Relaxed surfaces of AgPSe (Pnma)

Miller indices refer to the conventional cell with roughly a = 12.5 Å, b = 3.7 Å, c = 6.1 Å. A slab's termination, or an adsorbate's site, needn't be the most stable one. Unless it was free, the lattice is the bulk crystal's, which may come from another functional.

A (100) slab (4 Ag, 4 P and 4 Se atoms), relaxed in r2SCAN:
12
Lattice="3.6531 0 0 0 6.0337 0 0 0 24.6029" pbc="T T F"
Se 0.913 1.578 7.125
Ag 2.74 3.382 7.84
P 0.913 0.782 9.206
P 2.74 5.376 9.165
Ag 0.913 2.516 10.886
Se 2.74 4.471 11.216
Se 0.913 1.454 13.387
Ag 2.74 5.533 13.717
P 0.913 2.359 15.437
P 2.74 3.799 15.397
Ag 0.913 0.365 16.763
Se 2.74 4.595 17.478

A (100) slab with O added as an adsorbate (8 Ag, 1 O, 8 P and 8 Se atoms), relaxed in r2SCAN with the first 12 atoms held:
25
Lattice="3.6531 6.0337 0 -3.6531 6.0337 0 0 0 24.6029" pbc="T T F"
Se 0.913 1.578 5.875
Se 0.913 7.612 5.875
Ag -0.913 3.382 6.59
Ag -0.913 9.416 6.59
P -0.913 5.376 7.915
P 2.74 5.376 7.915
P -2.74 6.815 7.956
P 0.913 6.815 7.956
Ag 0.913 2.516 9.636
Ag 0.913 8.55 9.636
Se -0.913 4.471 9.966
Se -0.913 10.505 9.966
Se 0.754 1.438 12.089
Se 0.789 7.404 12.143
Ag -1.1 5.519 12.455
Ag 2.671 5.492 12.564
P 0.915 2.485 14.018
P -1.016 3.796 14.121
P 0.941 8.287 14.198
P -0.863 9.747 14.184
O -2.644 7.635 15.23
Ag 0.891 6.283 15.588
Ag -3.499 5.908 16.026
Se -1.123 4.542 16.197
Se 2.281 4.06 16.36

A (100) slab (8 Ag, 8 P and 8 Se atoms), relaxed in r2SCAN with the first 12 atoms held:
24
Lattice="3.6531 6.0337 0 -3.6531 6.0337 0 0 0 24.6029" pbc="T T F"
Se 0.913 1.578 5.875
Se 0.913 7.612 5.875
Ag -0.913 3.382 6.59
Ag -0.913 9.416 6.59
P -0.913 5.376 7.915
P 2.74 5.376 7.915
P -2.74 6.815 7.956
P 0.913 6.815 7.956
Ag 0.913 2.516 9.636
Ag 0.913 8.55 9.636
Se -0.913 4.471 9.966
Se -0.913 10.505 9.966
Se 0.788 1.453 12.14
Se 0.835 7.471 12.143
Ag -1.027 5.563 12.415
Ag 2.672 5.502 12.564
P -0.904 3.834 14.085
P 0.887 2.346 14.198
P 0.985 8.382 14.19
P -0.9 9.733 14.184
Ag -3.106 6.358 15.489
Ag 1.088 6.375 15.503
Se -1.026 4.767 16.1
Se 2.598 4.386 16.309

A (100) slab with O2H added as an adsorbate (8 Ag, 1 H, 2 O, 8 P and 8 Se atoms), relaxed in r2SCAN with the first 12 atoms held:
27
Lattice="3.6531 6.0337 0 -3.6531 6.0337 0 0 0 24.6029" pbc="T T F"
Se 0.913 1.578 5.875
Se 0.913 7.612 5.875
Ag -0.913 3.382 6.59
Ag -0.913 9.416 6.59
P -0.913 5.376 7.915
P 2.74 5.376 7.915
P -2.74 6.815 7.956
P 0.913 6.815 7.956
Ag 0.913 2.516 9.636
Ag 0.913 8.55 9.636
Se -0.913 4.471 9.966
Se -0.913 10.505 9.966
Se 0.889 1.475 12.155
Se 0.932 7.508 12.155
Ag -0.917 5.581 12.425
Ag 2.737 5.537 12.485
P -0.916 3.876 14.129
P 0.91 2.364 14.207
P 0.91 8.397 14.207
P -0.917 9.851 14.177
Ag -2.834 6.571 15.896
Ag 1.007 6.569 15.896
Se -0.914 4.837 16.15
Se -0.914 10.51 16.275
O -0.915 1.66 16.802
H -0.925 3.037 18.058
O -0.919 2.07 18.163

A (100) slab with O2H added as an adsorbate (8 Ag, 1 H, 2 O, 8 P and 8 Se atoms), relaxed in r2SCAN with the first 12 atoms held:
27
Lattice="3.6531 6.0337 0 -3.6531 6.0337 0 0 0 24.6029" pbc="T T F"
Se 0.913 1.578 5.875
Se 0.913 7.612 5.875
Ag -0.913 3.382 6.59
Ag -0.913 9.416 6.59
P -0.913 5.376 7.915
P 2.74 5.376 7.915
P -2.74 6.815 7.956
P 0.913 6.815 7.956
Ag 0.913 2.516 9.636
Ag 0.913 8.55 9.636
Se -0.913 4.471 9.966
Se -0.913 10.505 9.966
Se -2.715 7.504 12.166
Se 0.898 7.517 12.154
Ag 2.736 5.586 12.406
Ag -0.9 5.533 12.495
P -0.907 9.924 14.116
P 0.923 2.356 14.219
P -0.911 3.819 14.2
P 0.888 8.417 14.204
Ag 0.78 6.549 15.753
Ag -2.525 6.619 15.919
Se 2.819 4.841 16.121
Se -0.867 4.515 16.298
O -1.676 7.828 17.537
O -0.27 7.789 17.64
H -0.044 8.734 17.575

A (100) slab (8 Ag, 8 P and 8 Se atoms), relaxed in r2SCAN with the first 12 atoms held:
24
Lattice="3.6531 6.0337 0 -3.6531 6.0337 0 0 0 24.6029" pbc="T T F"
Se 0.913 1.578 5.875
Se 0.913 7.612 5.875
Ag -0.913 3.382 6.59
Ag -0.913 9.416 6.59
P -0.913 5.376 7.915
P 2.74 5.376 7.915
P -2.74 6.815 7.956
P 0.913 6.815 7.956
Ag 0.913 2.516 9.636
Ag 0.913 8.55 9.636
Se -0.913 4.471 9.966
Se -0.913 10.505 9.966
Se 0.853 7.512 12.142
Se -2.751 7.487 12.151
Ag 2.68 5.581 12.396
Ag -0.913 5.517 12.55
P -0.921 9.901 14.085
P 0.966 2.366 14.198
P -0.911 3.732 14.196
P 0.866 8.411 14.197
Ag -2.511 6.405 15.527
Ag 0.591 6.401 15.501
Se 2.688 4.809 16.097
Se -0.97 4.419 16.327

A (100) slab (4 Ag, 4 P and 4 Se atoms), relaxed in RPBE:
12
Lattice="3.8034 0 0 0 6.1612 0 0 0 24.6947" pbc="T T F"
Se 0.951 1.432 7.125
Ag 2.853 5.781 7.763
P 2.853 3.744 9.13
P 0.951 2.3 9.213
Ag 0.951 0.508 10.927
Se 2.853 4.71 11.189
Se 0.951 1.63 13.506
Ag 2.853 3.589 13.768
P 2.853 5.38 15.481
P 0.951 0.663 15.564
Ag 0.951 2.701 16.931
Se 2.853 4.513 17.57

A (100) slab with N added as an adsorbate (8 Ag, 1 N, 8 P and 8 Se atoms), relaxed in RPBE with the first 16 atoms held:
25
Lattice="3.8034 6.1612 0 -3.8034 6.1612 0 0 0 24.6947" pbc="T T F"
Se -2.853 7.593 5.875
Se 0.951 7.593 5.875
Ag -0.951 5.781 6.513
Ag 2.853 5.781 6.513
P -0.951 3.744 7.88
P -0.951 9.905 7.88
P 0.951 2.3 7.963
P 0.951 8.461 7.963
Ag -2.853 6.669 9.677
Ag 0.951 6.669 9.677
Se -0.951 4.71 9.939
Se 2.853 4.71 9.939
Se 0.951 1.63 12.256
Se 0.951 7.791 12.256
Ag -0.951 3.589 12.518
Ag -0.951 9.75 12.518
P -1.476 5.387 14.249
N 3.018 6.409 14.437
P 1.358 6.928 14.351
P -2.987 7.05 14.378
P 2.315 4.846 14.553
Ag 0.495 2.803 15.91
Ag 0.604 8.68 15.88
Se -1.428 4.562 16.339
Se -1.204 10.362 16.735

A (100) slab with N added as an adsorbate (8 Ag, 1 N, 8 P and 8 Se atoms), relaxed in RPBE with the first 16 atoms held:
25
Lattice="3.8034 6.1612 0 -3.8034 6.1612 0 0 0 24.6947" pbc="T T F"
Se -2.853 7.593 5.875
Se 0.951 7.593 5.875
Ag -0.951 5.781 6.513
Ag 2.853 5.781 6.513
P -0.951 3.744 7.88
P -0.951 9.905 7.88
P 0.951 2.3 7.963
P 0.951 8.461 7.963
Ag -2.853 6.669 9.677
Ag 0.951 6.669 9.677
Se -0.951 4.71 9.939
Se 2.853 4.71 9.939
Se 0.951 1.63 12.256
Se 0.951 7.791 12.256
Ag -0.951 3.589 12.518
Ag -0.951 9.75 12.518
P -0.834 5.367 14.213
P 2.801 5.365 14.251
P -3.004 6.818 14.306
P 0.926 6.849 14.327
N 0.577 1.373 15.665
Ag 0.897 8.919 15.745
Ag 1.562 3.081 16.186
Se -0.824 4.553 16.287
Se -0.636 11.061 16.459

A (100) slab (8 Ag, 8 P and 8 Se atoms), relaxed in RPBE with the first 16 atoms held:
24
Lattice="3.8034 6.1612 0 -3.8034 6.1612 0 0 0 24.6947" pbc="T T F"
Se -2.853 7.593 5.875
Se 0.951 7.593 5.875
Ag -0.951 5.781 6.513
Ag 2.853 5.781 6.513
P -0.951 3.744 7.88
P -0.951 9.905 7.88
P 0.951 2.3 7.963
P 0.951 8.461 7.963
Ag -2.853 6.669 9.677
Ag 0.951 6.669 9.677
Se -0.951 4.71 9.939
Se 2.853 4.71 9.939
Se 0.951 1.63 12.256
Se 0.951 7.791 12.256
Ag -0.951 3.589 12.518
Ag -0.951 9.75 12.518
P -0.955 5.391 14.23
P 2.847 5.388 14.222
P -2.863 6.826 14.318
P 0.946 6.827 14.318
Ag 0.954 2.712 15.676
Ag 0.974 8.875 15.676
Se -0.939 4.533 16.325
Se -0.942 10.68 16.313

A (100) slab with CO2H added as an adsorbate (8 Ag, 1 C, 1 H, 2 O, 8 P and 8 Se atoms), relaxed in r2SCAN with the first 12 atoms held:
28
Lattice="3.6531 6.0337 0 -3.6531 6.0337 0 0 0 24.6029" pbc="T T F"
Se 0.913 1.578 5.875
Se 0.913 7.612 5.875
Ag -0.913 3.382 6.59
Ag -0.913 9.416 6.59
P -0.913 5.376 7.915
P 2.74 5.376 7.915
P -2.74 6.815 7.956
P 0.913 6.815 7.956
Ag 0.913 2.516 9.636
Ag 0.913 8.55 9.636
Se -0.913 4.471 9.966
Se -0.913 10.505 9.966
Se 0.844 1.429 12.108
Se 0.942 7.452 12.118
Ag -0.947 5.616 12.393
Ag 2.738 5.541 12.806
P -0.926 3.873 14.052
P 0.952 2.394 14.156
P 0.84 8.429 14.162
P -0.932 9.797 14.422
Ag -3.045 6.589 15.718
Ag 1.193 6.626 15.746
Se -0.922 4.906 15.998
Se 2.728 5.921 17.689
O 0.322 2.259 18.249
C -0.847 1.652 18.535
H 0.311 3.125 18.69
O 1.952 8.145 19.231

A (100) slab with CO2H added as an adsorbate (8 Ag, 1 C, 1 H, 2 O, 8 P and 8 Se atoms), relaxed in r2SCAN with the first 12 atoms held:
28
Lattice="3.6531 6.0337 0 -3.6531 6.0337 0 0 0 24.6029" pbc="T T F"
Se 0.913 1.578 5.875
Se 0.913 7.612 5.875
Ag -0.913 3.382 6.59
Ag -0.913 9.416 6.59
P -0.913 5.376 7.915
P 2.74 5.376 7.915
P -2.74 6.815 7.956
P 0.913 6.815 7.956
Ag 0.913 2.516 9.636
Ag 0.913 8.55 9.636
Se -0.913 4.471 9.966
Se -0.913 10.505 9.966
Se -2.717 7.5 12.16
Se 0.876 7.509 12.157
Ag 2.728 5.604 12.411
Ag -0.907 5.523 12.519
P -0.921 9.944 14.122
P 0.939 2.35 14.221
P -0.92 3.783 14.193
P 0.875 8.387 14.22
Ag -2.445 6.681 15.934
Ag 0.6 6.684 15.935
Se 2.728 4.904 16.086
Se -0.921 4.483 16.277
O -2.056 7.473 17.981
O 0.207 7.484 17.974
C -0.924 7.666 18.485
H -0.923 8.047 19.522

A (011) slab (16 Ag, 16 P and 16 Se atoms), relaxed in r2SCAN:
48
Lattice="7.0534 0 0 0 12.416 0 0 0 24.7283" pbc="T T F"
Se 4.325 8.066 7.286
Se 0.798 10.558 7.286
Se 4.613 1.851 7.398
Se 1.086 4.357 7.398
P 0.115 6.385 7.475
P 3.642 12.239 7.475
Ag 0.145 1.938 7.895
Ag 3.672 4.27 7.895
Ag 1.702 8.176 8.064
Ag 5.229 10.448 8.064
P 1.59 0.001 8.232
P 5.116 6.207 8.232
Ag 5.245 1.747 10.111
Ag 1.719 4.461 10.111
P 5.322 6.34 10.505
P 1.796 12.284 10.505
Se 2.333 8.167 10.675
Se 5.86 10.457 10.675
Se 2.649 1.946 10.768
Se 6.176 4.262 10.768
P 6.684 0.059 11.217
P 3.158 6.149 11.217
Ag 6.777 8.054 11.391
Ag 3.25 10.57 11.391
Ag 3.289 1.846 13.338
Ag 6.815 4.362 13.338
P 3.381 6.267 13.512
P 6.908 12.357 13.512
Se 0.363 8.154 13.961
Se 3.89 10.47 13.961
Se 0.679 1.959 14.053
Se 4.205 4.249 14.053
P 4.743 0.132 14.224
P 1.216 6.076 14.224
Ag 4.82 7.955 14.617
Ag 1.294 10.669 14.617
P 4.949 -0.001 16.496
P 1.422 6.209 16.496
Ag 1.31 1.968 16.664
Ag 4.836 4.24 16.664
Ag 2.867 8.146 16.833
Ag 6.394 10.478 16.833
P 2.897 0.177 17.253
P 6.424 6.031 17.253
Se 5.453 8.059 17.33
Se 1.926 10.565 17.33
Se 5.74 1.858 17.443
Se 2.214 4.35 17.443

A (010) slab (12 Ag, 12 P and 12 Se atoms), relaxed in r2SCAN:
36
Lattice="6.0337 0 0 0 12.416 0 0 0 23.5327" pbc="T T F"
Se 4.894 1.843 7.06
Se 4.156 8.051 7.06
P 3.747 0.006 7.419
P 5.304 6.214 7.419
Ag 4.03 4.186 7.813
Ag 5.021 10.394 7.813
Se 1.596 4.315 8.78
Se 1.421 10.523 8.78
P 2.307 0.186 9.052
P 0.71 6.394 9.052
Ag 0.552 1.857 9.189
Ag 2.465 8.065 9.189
Ag 3.509 4.542 10.731
Ag 5.541 10.75 10.731
P 5.345 6.165 10.846
P 3.706 12.373 10.846
Se 4.612 2.013 10.918
Se 4.438 8.221 10.918
Se 1.595 4.195 12.615
Se 1.421 10.403 12.615
P 2.328 0.043 12.687
P 0.689 6.251 12.687
Ag 0.492 1.666 12.802
Ag 2.525 7.874 12.802
Ag 3.569 4.351 14.343
Ag 5.482 10.559 14.343
P 5.324 6.022 14.481
P 3.727 12.23 14.481
Se 4.613 1.893 14.753
Se 4.437 8.101 14.753
Ag 1.013 2.022 15.72
Ag 2.004 8.23 15.72
P 0.73 6.202 16.114
P 2.287 12.41 16.114
Se 1.877 4.364 16.472
Se 1.139 10.572 16.472
